Relaxed structures from a DFT study of acetic acid adsorbed on Ru(0001), with a full layer of H in fcc hollows

They can include metastable forms and reference structures, such as a clean host or a free molecule. Learned potentials proposed many of the starting structures, and made any amorphous part.

A slab (C2H20O2Ru64), relaxed in r2SCAN+rVV10 with the first 32 atoms held:
88
Lattice="10.788 0 0 -5.394 9.3427 0 0 0 28" pbc="T T F"
Ru 0 1.557 5
Ru 2.697 1.557 5
Ru 5.394 1.557 5
Ru 8.091 1.557 5
Ru -1.349 3.893 5
Ru 1.349 3.893 5
Ru 4.045 3.893 5
Ru 6.743 3.893 5
Ru -2.697 6.229 5
Ru 0 6.229 5
Ru 2.697 6.229 5
Ru 5.394 6.229 5
Ru -4.045 8.564 5
Ru -1.349 8.564 5
Ru 1.349 8.564 5
Ru 4.045 8.564 5
Ru 1.349 0.779 7.126
Ru 4.045 0.779 7.126
Ru 6.743 0.779 7.126
Ru 9.44 0.779 7.126
Ru 0 3.114 7.126
Ru 2.697 3.114 7.126
Ru 5.394 3.114 7.126
Ru 8.091 3.114 7.126
Ru -1.349 5.45 7.126
Ru 1.349 5.45 7.126
Ru 4.045 5.45 7.126
Ru 6.743 5.45 7.126
Ru -2.697 7.786 7.126
Ru 0 7.786 7.126
Ru 2.697 7.786 7.126
Ru 5.394 7.786 7.126
Ru 0.005 1.554 9.235
Ru 2.702 1.554 9.235
Ru 5.399 1.555 9.23
Ru 8.096 1.555 9.231
Ru -1.344 3.89 9.23
Ru 1.354 3.891 9.232
Ru 4.051 3.89 9.231
Ru 6.747 3.89 9.234
Ru -2.693 6.226 9.232
Ru 0.005 6.225 9.231
Ru 2.702 6.226 9.233
Ru 5.4 6.225 9.23
Ru -4.04 8.562 9.234
Ru -1.343 8.561 9.232
Ru 1.354 8.562 9.232
Ru 4.05 8.561 9.234
Ru 1.355 0.771 11.336
Ru 4.053 0.774 11.337
Ru 6.751 0.775 11.337
Ru 9.449 0.774 11.338
Ru 0.006 3.111 11.338
Ru 2.705 3.111 11.336
Ru 5.402 3.111 11.337
Ru 8.1 3.11 11.337
Ru -1.342 5.446 11.336
Ru 1.357 5.446 11.338
Ru 4.054 5.446 11.336
Ru 6.75 5.447 11.338
Ru -2.69 7.782 11.338
Ru 0.008 7.781 11.336
Ru 2.705 7.782 11.337
Ru 5.402 7.783 11.338
H -1.331 2.33 12.377
H 4.056 2.326 12.368
H 6.752 2.33 12.374
H 1.349 2.351 12.353
H -2.687 4.666 12.373
H 0.012 4.664 12.375
H 2.708 4.674 12.372
H 5.403 4.664 12.374
H -4.034 7.007 12.376
H -1.338 7.001 12.373
H 1.357 7 12.374
H 4.056 7.001 12.372
H -2.667 9.326 12.366
H 0.013 9.335 12.371
H 2.705 9.338 12.373
H 5.386 9.325 12.371
O 1.36 0.93 14.701
H 4.486 1.216 14.697
H 1.641 3.191 14.711
C 2.393 1.492 14.973
O 2.504 2.84 14.978
H -1.801 9.1 15.218
C 3.686 0.833 15.333
H 3.947 1.08 16.363

A slab (C2H20O2Ru64), relaxed in r2SCAN+rVV10 with the first 32 atoms held:
88
Lattice="10.788 0 0 -5.394 9.3427 0 0 0 28" pbc="T T F"
Ru 0 1.557 5
Ru 2.697 1.557 5
Ru 5.394 1.557 5
Ru 8.091 1.557 5
Ru -1.349 3.893 5
Ru 1.349 3.893 5
Ru 4.045 3.893 5
Ru 6.743 3.893 5
Ru -2.697 6.229 5
Ru 0 6.229 5
Ru 2.697 6.229 5
Ru 5.394 6.229 5
Ru -4.045 8.564 5
Ru -1.349 8.564 5
Ru 1.349 8.564 5
Ru 4.045 8.564 5
Ru 1.349 0.779 7.126
Ru 4.045 0.779 7.126
Ru 6.743 0.779 7.126
Ru 9.44 0.779 7.126
Ru 0 3.114 7.126
Ru 2.697 3.114 7.126
Ru 5.394 3.114 7.126
Ru 8.091 3.114 7.126
Ru -1.349 5.45 7.126
Ru 1.349 5.45 7.126
Ru 4.045 5.45 7.126
Ru 6.743 5.45 7.126
Ru -2.697 7.786 7.126
Ru 0 7.786 7.126
Ru 2.697 7.786 7.126
Ru 5.394 7.786 7.126
Ru 0.005 1.555 9.231
Ru 2.702 1.554 9.235
Ru 5.399 1.554 9.234
Ru 8.096 1.555 9.231
Ru -1.343 3.89 9.234
Ru 1.353 3.89 9.23
Ru 4.051 3.89 9.232
Ru 6.748 3.89 9.232
Ru -2.691 6.225 9.229
Ru 0.004 6.226 9.231
Ru 2.702 6.226 9.232
Ru 5.399 6.226 9.231
Ru -4.041 8.561 9.232
Ru -1.343 8.562 9.235
Ru 1.354 8.561 9.234
Ru 4.051 8.562 9.233
Ru 1.355 0.774 11.335
Ru 4.057 0.775 11.336
Ru 6.748 0.774 11.338
Ru 9.446 0.775 11.337
Ru 0.007 3.11 11.337
Ru 2.706 3.11 11.338
Ru 5.402 3.11 11.338
Ru 8.098 3.109 11.338
Ru -1.341 5.447 11.337
Ru 1.355 5.446 11.337
Ru 4.053 5.446 11.337
Ru 6.75 5.445 11.336
Ru -2.689 7.78 11.338
Ru 0.008 7.783 11.338
Ru 2.704 7.782 11.337
Ru 5.401 7.782 11.338
H -1.336 2.331 12.375
H 1.362 2.333 12.368
H 6.747 2.328 12.376
H 4.055 2.357 12.365
H -2.687 4.665 12.373
H 0.01 4.665 12.374
H 2.707 4.667 12.372
H 5.405 4.667 12.373
H -4.032 7.005 12.375
H -1.343 7.009 12.376
H 1.359 7 12.373
H 4.058 7.001 12.374
H -2.699 9.316 12.354
H 0.029 9.327 12.373
H 2.708 9.337 12.372
H 5.396 9.333 12.371
O 3.92 0.879 14.702
H -3.453 9.095 14.708
H 1.783 3.203 14.773
O 1.706 0.653 14.981
C 2.852 1.369 14.979
H 3.514 3.377 15.193
C 2.61 2.796 15.356
H 2.322 2.847 16.408

A slab (C2H20O2Ru64), relaxed in r2SCAN+rVV10 with the first 32 atoms held:
88
Lattice="10.788 0 0 -5.394 9.3427 0 0 0 28" pbc="T T F"
Ru 0 1.557 5
Ru 2.697 1.557 5
Ru 5.394 1.557 5
Ru 8.091 1.557 5
Ru -1.349 3.893 5
Ru 1.349 3.893 5
Ru 4.045 3.893 5
Ru 6.743 3.893 5
Ru -2.697 6.229 5
Ru 0 6.229 5
Ru 2.697 6.229 5
Ru 5.394 6.229 5
Ru -4.045 8.564 5
Ru -1.349 8.564 5
Ru 1.349 8.564 5
Ru 4.045 8.564 5
Ru 1.349 0.779 7.126
Ru 4.045 0.779 7.126
Ru 6.743 0.779 7.126
Ru 9.44 0.779 7.126
Ru 0 3.114 7.126
Ru 2.697 3.114 7.126
Ru 5.394 3.114 7.126
Ru 8.091 3.114 7.126
Ru -1.349 5.45 7.126
Ru 1.349 5.45 7.126
Ru 4.045 5.45 7.126
Ru 6.743 5.45 7.126
Ru -2.697 7.786 7.126
Ru 0 7.786 7.126
Ru 2.697 7.786 7.126
Ru 5.394 7.786 7.126
Ru 0.005 1.555 9.229
Ru 2.703 1.555 9.235
Ru 5.399 1.554 9.233
Ru 8.096 1.555 9.232
Ru -1.344 3.89 9.234
Ru 1.353 3.89 9.231
Ru 4.051 3.89 9.233
Ru 6.748 3.89 9.231
Ru -2.691 6.226 9.231
Ru 0.005 6.225 9.23
Ru 2.702 6.226 9.232
Ru 5.399 6.225 9.232
Ru -4.04 8.561 9.233
Ru -1.343 8.562 9.234
Ru 1.354 8.562 9.232
Ru 4.051 8.562 9.232
Ru 1.355 0.776 11.336
Ru 4.056 0.777 11.335
Ru 6.75 0.775 11.336
Ru 9.446 0.775 11.336
Ru 0.008 3.109 11.337
Ru 2.707 3.109 11.339
Ru 5.401 3.109 11.338
Ru 8.097 3.109 11.338
Ru -1.341 5.445 11.337
Ru 1.356 5.445 11.336
Ru 4.054 5.446 11.337
Ru 6.75 5.446 11.337
Ru -2.691 7.779 11.336
Ru 0.008 7.783 11.34
Ru 2.705 7.782 11.337
Ru 5.402 7.78 11.338
H -1.338 2.33 12.374
H 1.362 2.329 12.374
H 6.747 2.328 12.376
H 4.055 2.352 12.37
H -2.686 4.667 12.373
H 0.009 4.663 12.373
H 2.706 4.665 12.374
H 5.406 4.667 12.372
H -4.04 6.999 12.375
H -1.329 7.003 12.372
H 1.356 7.004 12.374
H 4.056 7.002 12.374
H -5.385 9.336 12.371
H -2.706 9.334 12.351
H 0.027 9.319 12.367
H 2.711 9.338 12.372
H 1.235 0.575 14.693
O 4.336 0.826 14.707
H -1.324 7.909 14.743
C 3.312 0.26 15.006
O -2.183 8.255 15.029
H 2.124 1.994 15.314
C 2.02 0.915 15.372
H 1.726 0.616 16.379

A slab (C2H20O2Ru64), relaxed in r2SCAN+rVV10 with the first 32 atoms held:
88
Lattice="10.788 0 0 -5.394 9.3427 0 0 0 28" pbc="T T F"
Ru 0 1.557 5
Ru 2.697 1.557 5
Ru 5.394 1.557 5
Ru 8.091 1.557 5
Ru -1.349 3.893 5
Ru 1.349 3.893 5
Ru 4.045 3.893 5
Ru 6.743 3.893 5
Ru -2.697 6.229 5
Ru 0 6.229 5
Ru 2.697 6.229 5
Ru 5.394 6.229 5
Ru -4.045 8.564 5
Ru -1.349 8.564 5
Ru 1.349 8.564 5
Ru 4.045 8.564 5
Ru 1.349 0.779 7.126
Ru 4.045 0.779 7.126
Ru 6.743 0.779 7.126
Ru 9.44 0.779 7.126
Ru 0 3.114 7.126
Ru 2.697 3.114 7.126
Ru 5.394 3.114 7.126
Ru 8.091 3.114 7.126
Ru -1.349 5.45 7.126
Ru 1.349 5.45 7.126
Ru 4.045 5.45 7.126
Ru 6.743 5.45 7.126
Ru -2.697 7.786 7.126
Ru 0 7.786 7.126
Ru 2.697 7.786 7.126
Ru 5.394 7.786 7.126
Ru 0.005 1.554 9.231
Ru 2.702 1.555 9.233
Ru 5.4 1.554 9.229
Ru 8.096 1.555 9.234
Ru -1.344 3.89 9.231
Ru 1.353 3.89 9.233
Ru 4.051 3.89 9.232
Ru 6.748 3.89 9.232
Ru -2.692 6.226 9.234
Ru 0.005 6.226 9.233
Ru 2.702 6.226 9.232
Ru 5.399 6.226 9.232
Ru -4.04 8.561 9.234
Ru -1.344 8.561 9.235
Ru 1.354 8.562 9.231
Ru 4.05 8.562 9.231
Ru 1.355 0.776 11.336
Ru 4.055 0.775 11.336
Ru 6.749 0.775 11.337
Ru 9.447 0.775 11.337
Ru 0.007 3.11 11.337
Ru 2.704 3.111 11.338
Ru 5.403 3.11 11.336
Ru 8.099 3.112 11.338
Ru -1.342 5.447 11.337
Ru 1.356 5.446 11.337
Ru 4.053 5.445 11.336
Ru 6.751 5.446 11.337
Ru -2.688 7.778 11.336
Ru 0.006 7.78 11.339
Ru 2.704 7.781 11.337
Ru 5.403 7.78 11.34
H 2.715 0.015 12.35
H -1.338 2.329 12.374
H 1.36 2.336 12.374
H 4.055 2.332 12.37
H 6.752 2.33 12.374
H -2.687 4.671 12.376
H 0.011 4.664 12.372
H 2.707 4.665 12.374
H 5.404 4.662 12.372
H -1.319 6.992 12.371
H 1.359 7.002 12.374
H 4.059 7.003 12.374
H 6.729 6.993 12.369
H -5.387 9.329 12.373
H 0.006 9.334 12.373
H 2.706 9.34 12.373
H 4.071 1.03 14.669
O -2.716 7.617 14.706
H -4.525 8.998 14.725
O 1.602 0.216 15.025
C -2.684 8.784 15.011
C 3.928 0.22 15.388
H -0.598 8.91 15.388
H 3.792 0.679 16.368

A slab (H16Ru64), relaxed in r2SCAN+rVV10 with the first 32 atoms held:
80
Lattice="10.788 0 0 -5.394 9.3427 0 0 0 24" pbc="T T F"
Ru 0 1.557 5
Ru 2.697 1.557 5
Ru 5.394 1.557 5
Ru 8.091 1.557 5
Ru -1.349 3.893 5
Ru 1.349 3.893 5
Ru 4.045 3.893 5
Ru 6.743 3.893 5
Ru -2.697 6.229 5
Ru 0 6.229 5
Ru 2.697 6.229 5
Ru 5.394 6.229 5
Ru -4.045 8.564 5
Ru -1.349 8.564 5
Ru 1.349 8.564 5
Ru 4.045 8.564 5
Ru 1.349 0.779 7.126
Ru 4.045 0.779 7.126
Ru 6.743 0.779 7.126
Ru 9.44 0.779 7.126
Ru 0 3.114 7.126
Ru 2.697 3.114 7.126
Ru 5.394 3.114 7.126
Ru 8.091 3.114 7.126
Ru -1.349 5.45 7.126
Ru 1.349 5.45 7.126
Ru 4.045 5.45 7.126
Ru 6.743 5.45 7.126
Ru -2.697 7.786 7.126
Ru 0 7.786 7.126
Ru 2.697 7.786 7.126
Ru 5.394 7.786 7.126
Ru 0.005 1.555 9.233
Ru 2.702 1.554 9.233
Ru 5.399 1.554 9.232
Ru 8.096 1.554 9.232
Ru -1.343 3.89 9.232
Ru 1.354 3.89 9.232
Ru 4.051 3.89 9.232
Ru 6.747 3.89 9.233
Ru -2.692 6.226 9.232
Ru 0.005 6.226 9.232
Ru 2.702 6.226 9.232
Ru 5.399 6.226 9.232
Ru -4.04 8.562 9.232
Ru -1.343 8.562 9.232
Ru 1.354 8.562 9.232
Ru 4.05 8.561 9.233
Ru 1.356 0.774 11.337
Ru 4.053 0.774 11.337
Ru 6.75 0.775 11.337
Ru 9.447 0.775 11.337
Ru 0.007 3.11 11.337
Ru 2.705 3.11 11.337
Ru 5.401 3.11 11.337
Ru 8.099 3.11 11.337
Ru -1.341 5.446 11.336
Ru 1.356 5.446 11.337
Ru 4.053 5.446 11.336
Ru 6.75 5.446 11.337
Ru -2.689 7.781 11.337
Ru 0.008 7.781 11.337
Ru 2.704 7.781 11.337
Ru 5.402 7.781 11.337
H -1.339 2.33 12.373
H 1.359 2.33 12.373
H 4.056 2.33 12.373
H 6.753 2.33 12.372
H -2.687 4.666 12.372
H 0.011 4.665 12.373
H 2.707 4.666 12.372
H 5.404 4.666 12.373
H -4.035 7.001 12.373
H -1.338 7.002 12.372
H 1.359 7.001 12.373
H 4.056 7.002 12.373
H -5.384 9.337 12.373
H -2.687 9.337 12.373
H 0.01 9.337 12.372
H 2.707 9.337 12.373

A slab (C2H20O2Ru64), relaxed in rev-vdW-DF2 with the first 32 atoms held:
88
Lattice="10.8452 0 0 -5.4226 9.3922 0 0 0 28.1484" pbc="T T F"
Ru 0 1.565 5.027
Ru 2.711 1.565 5.027
Ru 5.423 1.565 5.027
Ru 8.134 1.565 5.027
Ru -1.356 3.914 5.027
Ru 1.356 3.914 5.027
Ru 4.066 3.914 5.027
Ru 6.779 3.914 5.027
Ru -2.711 6.262 5.027
Ru 0 6.262 5.027
Ru 2.711 6.262 5.027
Ru 5.423 6.262 5.027
Ru -4.066 8.609 5.027
Ru -1.356 8.609 5.027
Ru 1.356 8.609 5.027
Ru 4.066 8.609 5.027
Ru 1.356 0.783 7.164
Ru 4.066 0.783 7.164
Ru 6.779 0.783 7.164
Ru 9.49 0.783 7.164
Ru 0 3.131 7.164
Ru 2.711 3.131 7.164
Ru 5.423 3.131 7.164
Ru 8.134 3.131 7.164
Ru -1.356 5.479 7.164
Ru 1.356 5.479 7.164
Ru 4.066 5.479 7.164
Ru 6.779 5.479 7.164
Ru -2.711 7.827 7.164
Ru 0 7.827 7.164
Ru 2.711 7.827 7.164
Ru 5.423 7.827 7.164
Ru 0.005 1.562 9.282
Ru 2.716 1.563 9.282
Ru 5.428 1.563 9.279
Ru 8.139 1.563 9.28
Ru -1.351 3.911 9.279
Ru 1.361 3.911 9.28
Ru 4.073 3.911 9.279
Ru 6.783 3.911 9.282
Ru -2.707 6.259 9.28
Ru 0.005 6.258 9.28
Ru 2.717 6.259 9.281
Ru 5.428 6.259 9.28
Ru -4.062 8.607 9.282
Ru -1.351 8.607 9.28
Ru 1.361 8.607 9.281
Ru 4.072 8.607 9.282
Ru 1.361 0.777 11.393
Ru 4.073 0.779 11.395
Ru 6.786 0.779 11.396
Ru 9.498 0.778 11.396
Ru 0.006 3.127 11.396
Ru 2.718 3.128 11.394
Ru 5.43 3.128 11.396
Ru 8.142 3.126 11.396
Ru -1.35 5.475 11.395
Ru 1.363 5.475 11.397
Ru 4.075 5.475 11.395
Ru 6.785 5.476 11.396
Ru -2.705 7.823 11.396
Ru 0.007 7.823 11.395
Ru 2.719 7.823 11.396
Ru 5.43 7.825 11.397
H -1.341 2.343 12.443
H 4.075 2.34 12.437
H 6.787 2.343 12.441
H 1.359 2.356 12.427
H -2.702 4.691 12.44
H 0.01 4.69 12.442
H 2.721 4.695 12.44
H 5.431 4.69 12.442
H -4.057 7.043 12.442
H -1.347 7.039 12.441
H 1.364 7.038 12.441
H 4.076 7.039 12.44
H -2.69 9.38 12.435
H 0.01 9.386 12.438
H 2.719 9.388 12.441
H 5.421 9.38 12.441
H 4.44 1.027 14.761
O 1.333 1.003 14.891
H 1.724 3.262 14.904
C 2.4 1.515 15.164
O 2.58 2.865 15.169
C 3.668 0.789 15.508
H -1.938 9.102 15.521
H 4.046 1.125 16.483

A slab (C2H20O2Ru64), relaxed in vdW-DF2 with the first 32 atoms held:
88
Lattice="11.1785 0 0 -5.5893 9.6809 0 0 0 29.0136" pbc="T T F"
Ru 0 1.613 5.181
Ru 2.795 1.613 5.181
Ru 5.589 1.613 5.181
Ru 8.384 1.613 5.181
Ru -1.398 4.034 5.181
Ru 1.398 4.034 5.181
Ru 4.191 4.034 5.181
Ru 6.987 4.034 5.181
Ru -2.795 6.455 5.181
Ru 0 6.455 5.181
Ru 2.795 6.455 5.181
Ru 5.589 6.455 5.181
Ru -4.191 8.874 5.181
Ru -1.398 8.874 5.181
Ru 1.398 8.874 5.181
Ru 4.191 8.874 5.181
Ru 1.398 0.807 7.384
Ru 4.191 0.807 7.384
Ru 6.987 0.807 7.384
Ru 9.782 0.807 7.384
Ru 0 3.227 7.384
Ru 2.795 3.227 7.384
Ru 5.589 3.227 7.384
Ru 8.384 3.227 7.384
Ru -1.398 5.647 7.384
Ru 1.398 5.647 7.384
Ru 4.191 5.647 7.384
Ru 6.987 5.647 7.384
Ru -2.795 8.068 7.384
Ru 0 8.068 7.384
Ru 2.795 8.068 7.384
Ru 5.589 8.068 7.384
Ru 0.006 1.61 9.567
Ru 2.8 1.61 9.566
Ru 5.596 1.611 9.563
Ru 8.39 1.611 9.565
Ru -1.392 4.03 9.565
Ru 1.403 4.031 9.566
Ru 4.198 4.03 9.565
Ru 6.992 4.031 9.567
Ru -2.789 6.45 9.565
Ru 0.006 6.45 9.566
Ru 2.801 6.451 9.566
Ru 5.595 6.451 9.565
Ru -4.186 8.871 9.567
Ru -1.391 8.87 9.565
Ru 1.403 8.871 9.566
Ru 4.198 8.871 9.567
Ru 1.401 0.802 11.742
Ru 4.199 0.803 11.743
Ru 6.994 0.804 11.747
Ru 9.79 0.802 11.748
Ru 0.006 3.223 11.748
Ru 2.801 3.224 11.746
Ru 5.596 3.223 11.746
Ru 8.392 3.223 11.747
Ru -1.392 5.644 11.746
Ru 1.405 5.644 11.748
Ru 4.199 5.644 11.747
Ru 6.993 5.645 11.747
Ru -2.788 8.062 11.746
Ru 0.007 8.063 11.746
Ru 2.802 8.064 11.747
Ru 5.596 8.065 11.748
H -1.387 2.417 12.771
H 1.402 2.43 12.763
H 4.197 2.411 12.767
H 6.993 2.416 12.77
H -2.788 4.837 12.769
H 0.006 4.836 12.77
H 2.801 4.838 12.77
H 5.596 4.836 12.769
H -4.184 7.261 12.771
H -1.39 7.258 12.771
H 1.402 7.257 12.77
H 4.198 7.257 12.769
H -2.774 9.671 12.756
H 0.006 9.677 12.768
H 2.799 9.678 12.768
H 5.585 9.67 12.767
H 4.709 0.751 15.256
O 1.554 0.691 15.359
H 1.99 2.967 15.451
C 2.636 1.177 15.622
O 2.842 2.542 15.67
H -1.85 9.034 15.801
C 3.911 0.42 15.924
H 4.231 0.63 16.947

A slab (H16Ru64), relaxed in rev-vdW-DF2 with the first 32 atoms held:
80
Lattice="10.8452 0 0 -5.4226 9.3922 0 0 0 28.1484" pbc="T T F"
Ru 0 1.565 5.027
Ru 2.711 1.565 5.027
Ru 5.423 1.565 5.027
Ru 8.134 1.565 5.027
Ru -1.356 3.914 5.027
Ru 1.356 3.914 5.027
Ru 4.066 3.914 5.027
Ru 6.779 3.914 5.027
Ru -2.711 6.262 5.027
Ru 0 6.262 5.027
Ru 2.711 6.262 5.027
Ru 5.423 6.262 5.027
Ru -4.066 8.609 5.027
Ru -1.356 8.609 5.027
Ru 1.356 8.609 5.027
Ru 4.066 8.609 5.027
Ru 1.356 0.783 7.164
Ru 4.066 0.783 7.164
Ru 6.779 0.783 7.164
Ru 9.49 0.783 7.164
Ru 0 3.131 7.164
Ru 2.711 3.131 7.164
Ru 5.423 3.131 7.164
Ru 8.134 3.131 7.164
Ru -1.356 5.479 7.164
Ru 1.356 5.479 7.164
Ru 4.066 5.479 7.164
Ru 6.779 5.479 7.164
Ru -2.711 7.827 7.164
Ru 0 7.827 7.164
Ru 2.711 7.827 7.164
Ru 5.423 7.827 7.164
Ru 0.005 1.562 9.281
Ru 2.716 1.562 9.281
Ru 5.428 1.562 9.28
Ru 8.139 1.562 9.281
Ru -1.351 3.91 9.28
Ru 1.361 3.911 9.281
Ru 4.072 3.91 9.28
Ru 6.783 3.911 9.28
Ru -2.706 6.259 9.281
Ru 0.005 6.259 9.28
Ru 2.716 6.259 9.28
Ru 5.428 6.259 9.28
Ru -4.062 8.607 9.28
Ru -1.35 8.607 9.281
Ru 1.361 8.607 9.281
Ru 4.072 8.607 9.281
Ru 1.362 0.779 11.396
Ru 4.074 0.779 11.396
Ru 6.785 0.779 11.396
Ru 9.496 0.779 11.396
Ru 0.007 3.127 11.396
Ru 2.718 3.127 11.396
Ru 5.429 3.127 11.396
Ru 8.141 3.127 11.396
Ru -1.349 5.475 11.396
Ru 1.362 5.475 11.396
Ru 4.074 5.475 11.396
Ru 6.785 5.475 11.396
Ru -2.705 7.823 11.396
Ru 0.007 7.823 11.396
Ru 2.718 7.823 11.396
Ru 5.429 7.823 11.396
H -1.347 2.343 12.439
H 1.365 2.343 12.438
H 4.076 2.343 12.439
H 6.788 2.343 12.438
H -2.702 4.691 12.438
H 0.009 4.691 12.438
H 2.72 4.691 12.438
H 5.432 4.691 12.438
H -4.058 7.039 12.439
H -1.347 7.039 12.438
H 1.365 7.039 12.439
H 4.076 7.039 12.438
H -5.413 9.387 12.439
H -2.702 9.387 12.438
H 0.009 9.387 12.439
H 2.721 9.387 12.438

A slab (H16Ru64), relaxed in vdW-DF2 with the first 32 atoms held:
80
Lattice="11.1785 0 0 -5.5893 9.6809 0 0 0 29.0136" pbc="T T F"
Ru 0 1.613 5.181
Ru 2.795 1.613 5.181
Ru 5.589 1.613 5.181
Ru 8.384 1.613 5.181
Ru -1.398 4.034 5.181
Ru 1.398 4.034 5.181
Ru 4.191 4.034 5.181
Ru 6.987 4.034 5.181
Ru -2.795 6.455 5.181
Ru 0 6.455 5.181
Ru 2.795 6.455 5.181
Ru 5.589 6.455 5.181
Ru -4.191 8.874 5.181
Ru -1.398 8.874 5.181
Ru 1.398 8.874 5.181
Ru 4.191 8.874 5.181
Ru 1.398 0.807 7.384
Ru 4.191 0.807 7.384
Ru 6.987 0.807 7.384
Ru 9.782 0.807 7.384
Ru 0 3.227 7.384
Ru 2.795 3.227 7.384
Ru 5.589 3.227 7.384
Ru 8.384 3.227 7.384
Ru -1.398 5.647 7.384
Ru 1.398 5.647 7.384
Ru 4.191 5.647 7.384
Ru 6.987 5.647 7.384
Ru -2.795 8.068 7.384
Ru 0 8.068 7.384
Ru 2.795 8.068 7.384
Ru 5.589 8.068 7.384
Ru 0.006 1.611 9.566
Ru 2.8 1.611 9.567
Ru 5.595 1.611 9.566
Ru 8.39 1.611 9.566
Ru -1.392 4.031 9.566
Ru 1.403 4.031 9.566
Ru 4.197 4.031 9.566
Ru 6.992 4.031 9.566
Ru -2.789 6.451 9.566
Ru 0.006 6.451 9.566
Ru 2.8 6.451 9.566
Ru 5.595 6.451 9.566
Ru -4.186 8.871 9.566
Ru -1.392 8.871 9.566
Ru 1.403 8.871 9.566
Ru 4.198 8.871 9.566
Ru 1.404 0.803 11.747
Ru 4.198 0.803 11.747
Ru 6.993 0.803 11.746
Ru 9.788 0.803 11.747
Ru 0.006 3.224 11.746
Ru 2.801 3.224 11.746
Ru 5.596 3.224 11.746
Ru 8.39 3.224 11.746
Ru -1.391 5.644 11.746
Ru 1.404 5.644 11.746
Ru 4.198 5.644 11.746
Ru 6.993 5.644 11.746
Ru -2.788 8.064 11.747
Ru 0.007 8.064 11.746
Ru 2.801 8.064 11.746
Ru 5.596 8.064 11.746
H -1.393 2.418 12.768
H 1.402 2.418 12.768
H 4.197 2.418 12.768
H 6.992 2.418 12.768
H -2.79 4.838 12.768
H 0.005 4.838 12.768
H 2.799 4.838 12.768
H 5.594 4.838 12.768
H -4.187 7.258 12.768
H -1.393 7.258 12.768
H 1.402 7.258 12.768
H 4.197 7.258 12.768
H -5.584 9.678 12.768
H -2.79 9.678 12.768
H 0.005 9.678 12.768
H 2.8 9.678 12.768
